Relaxed point defects in Ni4Al3Si (R3)

Each is one defect in a periodic cell, named by the atoms that it adds and removes. Nearby atoms may have rearranged, and its site needn't be the most stable one. Unless it was free, the lattice is the bulk crystal's, which may come from another functional.

One interstitial H atom (Al6HNi8Si2), relaxed in r2SCAN with the lattice free:
17
Lattice="-3.2432 -1.8825 -10.3553 -0.0167 -0.0008 15.5384 -3.2317 1.8835 -20.7145" pbc="T T T"
Ni -3.296 1.842 -20.739
Ni -4.948 -0.25 -19.528
Ni -4.284 0.529 -16.959
Ni -3.947 -0.437 -14.38
Ni -3.305 1.832 -12.96
H -3.762 0.26 -12.866
Ni -4.961 -0.254 -11.771
Al -2.676 0.33 -11.012
Ni -4.318 0.531 -9.206
Al -2.355 -0.645 -8.484
Si -3.301 1.744 -7.468
Ni -3.957 -0.443 -6.61
Al -1.676 0.18 -5.876
Al -2.722 0.33 -3.298
Al -2.324 -0.662 -0.7
Al -1.635 0.167 1.87
Si -0.083 -0.034 5.463
